Relaxed structures from a DFT study of the reaction N-HfCl(NH2)2* + NH3 → N-Hf(NH2)3* + HCl (co-reactant's ligand exchange; following N-H* + HfCl4 → N-HfCl3* + HCl and then N-HfCl3* + NH3 → N-HfCl2(NH2)* + HCl and then N-HfCl2(NH2)* + NH3 → N-HfCl(NH2)2* + HCl; the grafted Hf is bonded to one N and three NH2 of the surface) on β-Si3N4(0001) with 6.0 NH2 and 6.0 NH per nm²

They can include metastable forms and reference structures, such as a clean host or a free molecule. Learned potentials proposed many of the starting structures, and made any amorphous part.

A slab (ClH51HfN72Si45), relaxed in r2SCAN+rVV10 with the first 60 atoms held:
170
Lattice="13.1581 0 0 -6.5791 11.3953 0 0 0 25" pbc="T T F"
H 10.907 0.976 6
H 6.859 1.361 6
H 1.971 1.461 6
H 4.328 4.775 6
H 0.28 5.159 6
H 8.55 5.26 6
H -2.251 8.573 6
H 6.859 8.958 6
H 1.971 9.058 6
H 4.546 1.866 6.36
H -0.657 2.727 6.36
H 9.268 3.005 6.359
H -2.033 5.664 6.36
H 5.922 6.525 6.36
H 2.69 6.803 6.359
H 4.546 9.463 6.36
H -0.657 10.323 6.36
H -3.89 10.602 6.359
N 8.772 0 7.197
Si 10.487 0.212 7.197
Si 7.731 1.378 7.197
Si 1.52 2.207 7.197
N -0.203 2.392 7.197
N 4.609 2.426 7.197
N 8.752 2.779 7.197
N 2.193 3.798 7.197
Si 3.908 4.011 7.197
Si 1.152 5.177 7.197
Si 8.099 6.006 7.197
N -1.97 6.225 7.197
N 6.376 6.19 7.197
N 2.173 6.577 7.197
N -4.386 7.597 7.197
Si -2.672 7.809 7.197
Si 7.731 8.975 7.197
Si 1.52 9.804 7.197
N -0.203 9.989 7.197
N 4.609 10.023 7.197
N -4.406 10.375 7.197
N 4.386 0 8.649
N 10.985 1.02 8.649
N 1.97 1.372 8.649
N 6.782 1.406 8.649
Si 5.059 1.591 8.649
Si -1.152 2.42 8.649
Si 9.251 3.586 8.649
N -2.193 3.798 8.649
N 4.406 4.818 8.649
N 0.203 5.205 8.649
N 8.549 5.171 8.649
Si -1.52 5.39 8.649
Si 5.427 6.218 8.649
Si 2.672 7.384 8.649
N 4.386 7.597 8.649
N -2.173 8.617 8.649
N 1.97 8.969 8.649
N 6.782 9.003 8.649
Si 5.059 9.188 8.649
Si -1.152 10.017 8.649
Si -3.908 11.183 8.649
N 8.776 0.005 10.115
Si 10.496 0.204 10.101
Si 7.739 1.389 10.097
Si 1.508 2.21 10.107
N -0.219 2.404 10.101
N 4.614 2.415 10.095
N 8.76 2.794 10.102
N 2.19 3.8 10.128
Si 3.91 4 10.102
Si 1.154 5.188 10.105
Si 8.085 6.003 10.102
N -1.957 6.219 10.105
N 6.36 6.177 10.096
N 2.182 6.584 10.094
N 8.774 7.591 10.115
Si -2.669 7.804 10.094
Si 7.735 8.974 10.093
Si 1.509 9.81 10.088
N -0.215 9.991 10.099
N 4.617 10.011 10.094
N -4.406 10.383 10.096
N 11.004 1.014 11.55
N 6.785 1.396 11.545
Si 5.065 1.576 11.548
N -2.201 8.639 11.536
N 6.778 8.947 11.528
N 2 8.978 11.522
Si 5.072 9.161 11.539
N 4.376 0 11.63
N 1.96 1.386 11.57
Si -1.162 2.428 11.567
Si 9.238 3.601 11.571
N 4.411 4.787 11.563
N 0.214 5.23 11.565
N 8.537 5.178 11.557
Si -1.504 5.413 11.581
Si 5.419 6.19 11.561
Si 2.67 7.394 11.553
Si -1.143 10.02 11.587
Si -3.92 11.193 11.555
N -2.199 3.82 11.681
N 4.386 7.578 11.654
N 4.561 2.435 12.947
N 8.709 2.727 12.947
N 6.418 6.185 12.949
Si 1.516 9.824 12.943
N 4.602 10.051 12.923
N -4.483 10.35 12.935
Si 10.497 0.222 13.002
Si 7.731 1.323 12.99
Si 1.524 2.225 13.026
N -0.169 2.439 12.962
Si 3.898 4.017 13.03
Si 1.149 5.177 13.026
Si 8.115 6 13.021
N -1.984 6.315 12.98
N 2.159 6.558 12.956
Si -2.705 7.862 12.977
Si 7.696 8.953 12.995
N -0.167 9.984 12.965
N 8.759 7.6 13.135
N 2.225 11.385 13.087
N 2.194 3.811 13.154
H -0.504 3.139 13.624
H 2.908 6.52 13.646
H 4.282 1.79 13.682
H 9.421 2.726 13.674
H -2.423 5.681 13.65
H 6.055 6.824 13.653
H 4.351 9.424 13.679
H -4.727 11.032 13.67
H -2.995 9.713 14.126
N -2.338 8.945 14.346
N 10.9 1.078 14.449
N 1.858 1.29 14.45
N 4.331 4.902 14.447
N 0.161 5.087 14.444
N 8.711 5.222 14.441
N 6.74 8.906 14.436
N 6.788 1.146 14.457
H 5.997 1.781 14.475
N 1.773 9.148 14.517
H 11.88 1.261 14.611
H 5.315 5.049 14.621
H -0.443 5.879 14.613
H 6.182 9.721 14.646
H 8.396 4.297 14.703
H 1.602 8.167 14.689
H 2.798 1.052 14.779
Hf -0.498 10.165 15.079
H 7.378 1.416 15.245
H 1.295 1.563 15.244
H -2.695 8.538 15.208
H 2.436 9.533 15.174
H 10.448 0.703 15.275
H 3.86 4.585 15.284
H 0.688 4.864 15.279
H 8.723 5.823 15.254
H 7.26 8.616 15.253
N 4.461 0.043 15.636
H 4.765 0.82 16.217
H 9.78 2.765 16.151
H -1.054 7.608 16.181
H -2.858 10.988 16.17
N -0.601 8.5 16.324
N 8.83 2.76 16.51
H 8.677 1.849 16.94
Cl 1.024 10.973 16.994
H -0.023 8.436 17.151
H 8.793 3.442 17.259

A slab (ClH51HfN72Si45), relaxed in r2SCAN+rVV10 with the first 60 atoms held:
170
Lattice="13.1581 0 0 -6.5791 11.3953 0 0 0 25" pbc="T T F"
H 10.907 0.976 6
H 6.859 1.361 6
H 1.971 1.461 6
H 4.328 4.775 6
H 0.28 5.159 6
H 8.55 5.26 6
H -2.251 8.573 6
H 6.859 8.958 6
H 1.971 9.058 6
H 4.546 1.866 6.36
H -0.657 2.727 6.36
H 9.268 3.005 6.359
H -2.033 5.664 6.36
H 5.922 6.525 6.36
H 2.69 6.803 6.359
H 4.546 9.463 6.36
H -0.657 10.323 6.36
H -3.89 10.602 6.359
N 8.772 0 7.197
Si 10.487 0.212 7.197
Si 7.731 1.378 7.197
Si 1.52 2.207 7.197
N -0.203 2.392 7.197
N 4.609 2.426 7.197
N 8.752 2.779 7.197
N 2.193 3.798 7.197
Si 3.908 4.011 7.197
Si 1.152 5.177 7.197
Si 8.099 6.006 7.197
N -1.97 6.225 7.197
N 6.376 6.19 7.197
N 2.173 6.577 7.197
N -4.386 7.597 7.197
Si -2.672 7.809 7.197
Si 7.731 8.975 7.197
Si 1.52 9.804 7.197
N -0.203 9.989 7.197
N 4.609 10.023 7.197
N -4.406 10.375 7.197
N 4.386 0 8.649
N 10.985 1.02 8.649
N 1.97 1.372 8.649
N 6.782 1.406 8.649
Si 5.059 1.591 8.649
Si -1.152 2.42 8.649
Si 9.251 3.586 8.649
N -2.193 3.798 8.649
N 4.406 4.818 8.649
N 0.203 5.205 8.649
N 8.549 5.171 8.649
Si -1.52 5.39 8.649
Si 5.427 6.218 8.649
Si 2.672 7.384 8.649
N 4.386 7.597 8.649
N -2.173 8.617 8.649
N 1.97 8.969 8.649
N 6.782 9.003 8.649
Si 5.059 9.188 8.649
Si -1.152 10.017 8.649
Si -3.908 11.183 8.649
N 8.772 0.004 10.11
Si 10.491 0.199 10.098
Si 7.736 1.387 10.093
Si 1.505 2.206 10.108
N -0.222 2.395 10.094
N 4.613 2.414 10.092
N 8.748 2.796 10.099
N 2.193 3.795 10.121
Si 3.91 4 10.1
Si 1.156 5.179 10.101
Si 8.085 6.006 10.104
N -1.965 6.213 10.097
N 6.36 6.191 10.096
N 2.186 6.579 10.094
N -4.383 7.597 10.133
Si -2.662 7.803 10.1
Si 7.741 8.988 10.102
Si 1.506 9.81 10.089
N -0.219 9.991 10.11
N 4.625 10.012 10.096
N -4.397 10.391 10.101
N 10.981 1.005 11.547
N 6.779 1.398 11.54
Si 5.06 1.581 11.546
Si -1.177 2.411 11.547
N 0.208 5.194 11.548
Si 2.674 7.401 11.541
N 2.004 8.986 11.52
N 1.948 1.384 11.569
Si 9.224 3.594 11.57
N 4.413 4.796 11.556
N 8.523 5.175 11.564
Si -1.507 5.377 11.554
Si 5.416 6.202 11.558
N -2.174 8.615 11.554
N 6.807 9.021 11.563
Si 5.084 9.185 11.556
Si -1.133 10.009 11.61
Si -3.91 11.208 11.56
N 10.943 3.797 11.656
N 4.394 7.596 11.654
N -2.191 11.393 11.651
N -0.186 2.407 12.925
N 4.547 2.445 12.939
N 6.422 6.232 12.944
N -1.999 6.261 12.937
N 2.114 6.555 12.916
N 4.596 10.059 12.941
Si 10.486 0.228 13.013
Si 7.716 1.312 12.983
Si 1.502 2.223 13.042
N 8.705 2.713 12.957
Si 3.877 4.025 13.021
Si 1.128 5.165 13.022
Si 8.116 6.01 13.025
Si -2.693 7.815 12.977
Si 7.731 8.978 13.028
Si 1.537 9.791 12.969
N -0.155 9.958 13.006
N -4.39 10.331 12.951
N 2.181 3.809 13.146
N 2.206 11.378 13.111
N -4.388 7.605 13.179
H 4.116 1.797 13.597
H 9.474 2.649 13.627
H -2.379 5.631 13.642
H 6.095 6.937 13.604
H 4.234 9.424 13.647
H -0.561 3.007 13.655
H -3.739 10.501 13.716
H 2.566 6.887 13.756
H 5.902 1.85 14.336
N 10.86 1.115 14.443
N 6.676 1.19 14.407
H 5.355 5.134 14.433
N 8.685 5.189 14.431
N 6.745 8.905 14.446
N 2.046 9.035 14.444
N 1.862 1.49 14.536
N 4.414 4.759 14.492
N 0.182 5.085 14.457
N -2.126 8.576 14.483
H 8.388 4.234 14.572
H 6.117 9.673 14.629
H 1.713 0.504 14.671
H 11.825 1.294 14.678
H -0.379 5.872 14.741
H 3.809 5.464 14.89
H -1.468 7.902 14.875
H 1.509 8.28 14.854
H 2.584 1.842 15.149
H -2.899 8.62 15.14
Hf -0.549 10.29 15.078
H 7.214 1.416 15.243
H 0.646 4.66 15.247
H 2.367 9.654 15.178
H 10.318 0.852 15.257
H 8.63 5.719 15.289
H 7.215 8.604 15.289
N -2.302 11.179 15.57
H 4.243 0.75 15.908
H 4.394 3.415 16.039
H -3.083 10.695 15.998
N -0.258 8.617 16.354
N 4.253 2.627 16.678
H -0.991 8.037 16.745
Cl 1.168 11.202 16.779
H 0.437 8.719 17.083
H 5.123 2.461 17.173
H 3.577 2.915 17.375

A slab (ClH51HfN72Si45), relaxed in r2SCAN+rVV10 with the first 60 atoms held:
170
Lattice="13.1581 0 0 -6.5791 11.3953 0 0 0 25" pbc="T T F"
H 10.907 0.976 6
H 6.859 1.361 6
H 1.971 1.461 6
H 4.328 4.775 6
H 0.28 5.159 6
H 8.55 5.26 6
H -2.251 8.573 6
H 6.859 8.958 6
H 1.971 9.058 6
H 4.546 1.866 6.36
H -0.657 2.727 6.36
H 9.268 3.005 6.359
H -2.033 5.664 6.36
H 5.922 6.525 6.36
H 2.69 6.803 6.359
H 4.546 9.463 6.36
H -0.657 10.323 6.36
H -3.89 10.602 6.359
N 8.772 0 7.197
Si 10.487 0.212 7.197
Si 7.731 1.378 7.197
Si 1.52 2.207 7.197
N -0.203 2.392 7.197
N 4.609 2.426 7.197
N 8.752 2.779 7.197
N 2.193 3.798 7.197
Si 3.908 4.011 7.197
Si 1.152 5.177 7.197
Si 8.099 6.006 7.197
N -1.97 6.225 7.197
N 6.376 6.19 7.197
N 2.173 6.577 7.197
N -4.386 7.597 7.197
Si -2.672 7.809 7.197
Si 7.731 8.975 7.197
Si 1.52 9.804 7.197
N -0.203 9.989 7.197
N 4.609 10.023 7.197
N -4.406 10.375 7.197
N 4.386 0 8.649
N 10.985 1.02 8.649
N 1.97 1.372 8.649
N 6.782 1.406 8.649
Si 5.059 1.591 8.649
Si -1.152 2.42 8.649
Si 9.251 3.586 8.649
N -2.193 3.798 8.649
N 4.406 4.818 8.649
N 0.203 5.205 8.649
N 8.549 5.171 8.649
Si -1.52 5.39 8.649
Si 5.427 6.218 8.649
Si 2.672 7.384 8.649
N 4.386 7.597 8.649
N -2.173 8.617 8.649
N 1.97 8.969 8.649
N 6.782 9.003 8.649
Si 5.059 9.188 8.649
Si -1.152 10.017 8.649
Si -3.908 11.183 8.649
N 8.777 0.005 10.115
Si 10.496 0.204 10.101
Si 7.739 1.388 10.097
Si 1.508 2.211 10.106
N -0.219 2.403 10.101
N 4.615 2.415 10.097
N 8.761 2.793 10.102
N 2.191 3.801 10.126
Si 3.911 4 10.103
Si 1.155 5.188 10.104
Si 8.084 6.004 10.1
N -1.959 6.217 10.104
N 6.359 6.178 10.097
N 2.183 6.584 10.095
N 8.773 7.591 10.111
Si -2.67 7.803 10.092
Si 7.734 8.974 10.094
Si 1.51 9.81 10.088
N -0.214 9.994 10.099
N 4.616 10.011 10.095
N -4.406 10.383 10.095
N 6.787 1.398 11.549
N -2.199 8.636 11.532
N 6.778 8.949 11.529
N 1.999 8.979 11.522
Si 5.073 9.164 11.541
N 4.378 0 11.63
N 11.002 1.012 11.552
N 1.964 1.39 11.568
Si 5.067 1.576 11.552
Si -1.162 2.425 11.567
Si 9.239 3.602 11.57
N 4.413 4.788 11.564
N 0.215 5.23 11.564
N 8.534 5.176 11.555
Si -1.504 5.411 11.58
Si 5.419 6.193 11.562
Si 2.67 7.395 11.553
Si -1.144 10.017 11.584
Si -3.919 11.196 11.552
N -2.198 3.818 11.68
N 4.386 7.58 11.655
Si 1.512 9.822 12.944
N 4.608 10.054 12.928
N -4.485 10.357 12.931
Si 10.496 0.221 13.007
Si 7.733 1.326 12.992
Si 1.527 2.226 13.024
N -0.167 2.438 12.961
N 4.574 2.438 12.953
N 8.717 2.728 12.954
Si 3.903 4.016 13.031
Si 1.152 5.176 13.023
Si 8.115 6.011 13.013
N 6.418 6.19 12.951
N -1.984 6.313 12.979
N 2.16 6.558 12.957
Si -2.704 7.862 12.975
Si 7.697 8.958 12.998
N -0.172 9.972 12.966
N 8.759 7.605 13.115
N 2.221 11.382 13.089
N 2.198 3.812 13.15
H 9.474 2.679 13.637
H -0.496 3.146 13.618
H -2.434 5.682 13.646
H 2.916 6.509 13.639
H 6.065 6.842 13.649
H 4.329 1.795 13.702
H 4.387 9.431 13.696
H -4.716 11.037 13.671
H -2.97 9.735 14.047
N -2.359 8.949 14.336
N 10.873 1.101 14.439
N 1.862 1.295 14.449
N 4.328 4.908 14.446
N 0.16 5.076 14.436
N 8.719 5.232 14.43
N 6.806 1.139 14.466
N 6.764 8.899 14.453
N 1.757 9.14 14.521
H 11.834 1.345 14.621
H 6.052 1.805 14.585
H 8.409 4.292 14.628
H 5.308 5.083 14.614
H -0.476 5.845 14.593
H 1.617 8.148 14.659
H 6.218 9.72 14.677
H 2.803 1.083 14.788
Hf -0.525 10.121 15.073
H 1.273 1.538 15.234
H -2.841 8.585 15.166
H 7.337 8.636 15.248
H 2.438 9.512 15.167
H 10.378 0.823 15.276
H 7.413 1.201 15.283
H 3.862 4.595 15.287
H 0.672 4.856 15.28
H 8.704 5.811 15.259
N 4.448 0.008 15.644
H -0.972 7.528 16.057
H -2.932 10.942 16.07
H 4.727 0.728 16.306
N -0.621 8.441 16.319
Cl 0.95 10.971 16.992
H 0.045 8.327 17.073
N -3.634 8.357 17.157
H -2.627 8.544 17.219
H -3.8 7.508 17.685
H -4.104 9.096 17.669

A slab (H50HfN72Si45), relaxed in r2SCAN+rVV10 with the first 60 atoms held:
168
Lattice="13.1581 0 0 -6.5791 11.3953 0 0 0 25" pbc="T T F"
H 10.907 0.976 6
H 6.859 1.361 6
H 1.971 1.461 6
H 4.328 4.775 6
H 0.28 5.159 6
H 8.55 5.26 6
H -2.251 8.573 6
H 6.859 8.958 6
H 1.971 9.058 6
H 4.546 1.866 6.36
H -0.657 2.727 6.36
H 9.268 3.005 6.359
H -2.033 5.664 6.36
H 5.922 6.525 6.36
H 2.69 6.803 6.359
H 4.546 9.463 6.36
H -0.657 10.323 6.36
H -3.89 10.602 6.359
N 8.772 0 7.197
Si 10.487 0.212 7.197
Si 7.731 1.378 7.197
Si 1.52 2.207 7.197
N -0.203 2.392 7.197
N 4.609 2.426 7.197
N 8.752 2.779 7.197
N 2.193 3.798 7.197
Si 3.908 4.011 7.197
Si 1.152 5.177 7.197
Si 8.099 6.006 7.197
N -1.97 6.225 7.197
N 6.376 6.19 7.197
N 2.173 6.577 7.197
N -4.386 7.597 7.197
Si -2.672 7.809 7.197
Si 7.731 8.975 7.197
Si 1.52 9.804 7.197
N -0.203 9.989 7.197
N 4.609 10.023 7.197
N -4.406 10.375 7.197
N 4.386 0 8.649
N 10.985 1.02 8.649
N 1.97 1.372 8.649
N 6.782 1.406 8.649
Si 5.059 1.591 8.649
Si -1.152 2.42 8.649
Si 9.251 3.586 8.649
N -2.193 3.798 8.649
N 4.406 4.818 8.649
N 0.203 5.205 8.649
N 8.549 5.171 8.649
Si -1.52 5.39 8.649
Si 5.427 6.218 8.649
Si 2.672 7.384 8.649
N 4.386 7.597 8.649
N -2.173 8.617 8.649
N 1.97 8.969 8.649
N 6.782 9.003 8.649
Si 5.059 9.188 8.649
Si -1.152 10.017 8.649
Si -3.908 11.183 8.649
N 8.776 0.005 10.118
Si 10.496 0.203 10.1
Si 7.739 1.387 10.093
Si 1.508 2.207 10.108
N -0.219 2.403 10.099
N 4.611 2.411 10.095
N 8.759 2.793 10.1
N 2.19 3.797 10.13
Si 3.91 3.999 10.102
Si 1.154 5.186 10.103
Si 8.085 6.004 10.1
N -1.958 6.221 10.105
N 6.36 6.178 10.095
N 2.183 6.579 10.088
N -4.382 7.593 10.121
Si -2.664 7.809 10.1
Si 7.734 8.976 10.094
Si 1.508 9.808 10.09
N -0.216 9.994 10.105
N 4.617 10.012 10.091
N -4.4 10.38 10.098
N 11.001 1.015 11.548
N 6.784 1.403 11.543
Si 5.062 1.574 11.548
Si 2.67 7.391 11.544
N -2.187 8.638 11.549
N 1.992 8.971 11.514
N 6.774 8.954 11.526
Si 5.067 9.166 11.542
N 1.96 1.38 11.571
Si -1.168 2.43 11.56
Si 9.236 3.599 11.568
N 4.417 4.784 11.562
N 0.21 5.223 11.56
N 8.529 5.172 11.557
Si -1.506 5.414 11.58
Si 5.416 6.194 11.559
N 4.384 7.579 11.644
Si -1.12 10.018 11.61
Si -3.915 11.186 11.56
N -2.195 11.389 11.649
N -2.204 3.822 11.676
N 4.555 2.433 12.948
N 2.165 6.532 12.928
N 4.597 10.044 12.93
N -4.486 10.348 12.942
Si 10.501 0.215 13.001
Si 7.74 1.307 12.973
Si 1.511 2.221 13.022
N -0.178 2.45 12.953
N 8.727 2.711 12.952
Si 3.893 4.018 13.026
Si 1.15 5.168 13.017
Si 8.108 6.01 13.01
N 6.412 6.193 12.951
N -1.989 6.312 12.983
Si -2.707 7.862 12.986
Si 7.686 8.953 12.996
Si 1.551 9.783 12.972
N -0.136 10.006 12.998
N 8.754 7.603 13.128
N 2.224 11.374 13.109
N 2.192 3.801 13.152
H 9.501 2.634 13.614
H -0.503 3.162 13.608
H -2.434 5.677 13.649
H 2.892 6.54 13.641
H 6.066 6.866 13.634
H 4.146 9.421 13.603
H 4.234 1.786 13.664
H -4.755 11.038 13.661
H -3.079 9.669 14.153
N 10.889 1.114 14.428
N 6.747 1.212 14.435
N 1.816 1.287 14.448
H 5.987 1.888 14.385
N 4.327 4.898 14.444
N 0.161 5.083 14.435
N 8.709 5.203 14.417
N -2.375 8.94 14.367
N 6.722 8.882 14.424
N 2.16 8.999 14.385
H 8.428 4.242 14.546
H 11.862 1.347 14.566
H 5.303 5.102 14.6
H -0.454 5.868 14.592
H 1.764 8.097 14.61
H 6.042 9.613 14.573
H 2.751 1.061 14.798
Hf -0.596 10.309 15.079
H 1.223 1.547 15.225
H 7.321 1.477 15.228
H -2.704 8.501 15.224
H 2.121 9.599 15.209
H 10.481 0.72 15.267
H 3.865 4.596 15.289
H 0.683 4.866 15.274
H 8.623 5.73 15.276
H 7.234 8.67 15.269
N 4.314 0.091 15.642
H -0.924 7.681 16.04
H -3.034 11.002 16.096
N -0.485 8.57 16.24
H 4.576 0.835 16.285
N 0.868 10.863 16.512
H 7.916 0.351 16.665
H 0.201 8.407 16.965
H 1 10.326 17.36

A slab (H50HfN72Si45), relaxed in r2SCAN+rVV10 with the first 60 atoms held:
168
Lattice="13.1581 0 0 -6.5791 11.3953 0 0 0 25" pbc="T T F"
H 10.907 0.976 6
H 6.859 1.361 6
H 1.971 1.461 6
H 4.328 4.775 6
H 0.28 5.159 6
H 8.55 5.26 6
H -2.251 8.573 6
H 6.859 8.958 6
H 1.971 9.058 6
H 4.546 1.866 6.36
H -0.657 2.727 6.36
H 9.268 3.005 6.359
H -2.033 5.664 6.36
H 5.922 6.525 6.36
H 2.69 6.803 6.359
H 4.546 9.463 6.36
H -0.657 10.323 6.36
H -3.89 10.602 6.359
N 8.772 0 7.197
Si 10.487 0.212 7.197
Si 7.731 1.378 7.197
Si 1.52 2.207 7.197
N -0.203 2.392 7.197
N 4.609 2.426 7.197
N 8.752 2.779 7.197
N 2.193 3.798 7.197
Si 3.908 4.011 7.197
Si 1.152 5.177 7.197
Si 8.099 6.006 7.197
N -1.97 6.225 7.197
N 6.376 6.19 7.197
N 2.173 6.577 7.197
N -4.386 7.597 7.197
Si -2.672 7.809 7.197
Si 7.731 8.975 7.197
Si 1.52 9.804 7.197
N -0.203 9.989 7.197
N 4.609 10.023 7.197
N -4.406 10.375 7.197
N 4.386 0 8.649
N 10.985 1.02 8.649
N 1.97 1.372 8.649
N 6.782 1.406 8.649
Si 5.059 1.591 8.649
Si -1.152 2.42 8.649
Si 9.251 3.586 8.649
N -2.193 3.798 8.649
N 4.406 4.818 8.649
N 0.203 5.205 8.649
N 8.549 5.171 8.649
Si -1.52 5.39 8.649
Si 5.427 6.218 8.649
Si 2.672 7.384 8.649
N 4.386 7.597 8.649
N -2.173 8.617 8.649
N 1.97 8.969 8.649
N 6.782 9.003 8.649
Si 5.059 9.188 8.649
Si -1.152 10.017 8.649
Si -3.908 11.183 8.649
N 8.773 0.002 10.12
Si 10.491 0.206 10.101
Si 7.738 1.389 10.106
Si 1.51 2.205 10.106
N -0.217 2.39 10.101
N 4.615 2.412 10.1
N 8.767 2.789 10.091
N 2.189 3.797 10.121
Si 3.909 3.996 10.099
Si 1.158 5.188 10.102
Si 8.082 6.005 10.097
N -1.957 6.221 10.102
N 6.357 6.18 10.096
N 2.18 6.589 10.095
N 8.77 7.592 10.112
Si -2.671 7.805 10.094
Si 7.733 8.978 10.092
Si 1.503 9.808 10.091
N -0.222 9.983 10.115
N 4.612 10.013 10.09
N -4.403 10.381 10.096
Si 9.264 3.605 11.543
N 8.534 5.17 11.544
N -2.217 8.628 11.549
N 1.989 8.986 11.533
N 6.768 8.956 11.524
Si 5.061 9.172 11.537
N 10.991 1.008 11.556
N 1.971 1.38 11.564
N 6.799 1.408 11.563
Si 5.079 1.573 11.556
Si -1.155 2.411 11.57
N 4.391 4.799 11.554
N 0.223 5.233 11.562
Si -1.494 5.407 11.571
Si 5.406 6.194 11.552
Si 2.664 7.402 11.553
Si -1.147 10.003 11.617
Si -3.906 11.187 11.555
N -2.191 11.389 11.632
N -2.176 3.815 11.659
N 4.38 7.586 11.654
N 4.576 2.451 12.935
N 8.77 2.739 12.915
N 6.397 6.172 12.945
N 4.574 10.062 12.918
N -4.472 10.334 12.93
Si 10.459 0.229 13.012
Si 7.728 1.39 13.035
Si 1.548 2.221 13.018
N -0.153 2.421 12.966
Si 3.903 4.013 13.021
Si 1.151 5.174 13.024
Si 8.094 5.981 13.004
N -1.994 6.293 12.964
N 2.172 6.552 12.959
Si -2.74 7.821 12.967
Si 7.688 8.952 12.985
Si 1.488 9.835 12.954
N -0.195 9.929 13.021
N 8.757 0.003 13.138
N 2.199 3.811 13.144
N 8.721 7.579 13.117
H 9.505 2.716 13.619
H -0.487 3.13 13.619
H 2.953 6.458 13.609
H 6.051 6.835 13.635
H -2.351 5.655 13.673
H 4.377 9.432 13.686
H -4.67 11.011 13.681
H 4.665 1.884 13.771
H -2.978 9.649 14.19
N 10.874 1.091 14.44
N 1.919 1.286 14.441
N 4.327 4.894 14.448
N 0.174 5.09 14.448
N 8.675 5.187 14.426
N -2.415 8.812 14.398
N 6.721 8.92 14.427
N 6.845 1.461 14.491
H 1.744 8.03 14.458
N 1.77 9.046 14.499
H 11.829 1.345 14.633
H 8.391 4.228 14.571
H 5.304 5.084 14.614
H 6.197 9.76 14.63
H 2.878 1.139 14.742
H -0.285 5.955 14.714
H 6.388 2.317 14.762
H 2.544 9.354 15.07
H 1.35 1.517 15.244
H 0.715 4.762 15.24
H -2.88 8.377 15.191
H 7.244 8.633 15.244
Hf -0.471 9.729 15.178
H 7.175 0.917 15.291
H 10.314 0.94 15.265
H 3.857 4.583 15.286
H 8.58 5.725 15.276
N -1.956 11.087 15.844
H -1.29 7.201 16.166
N -0.555 7.894 16.153
H -2.863 10.787 16.185
H 4.887 0.504 16.388
N 0.766 10.731 16.575
H 1.747 10.559 16.755
H 0.089 7.676 16.903
H 0.384 11.162 17.408
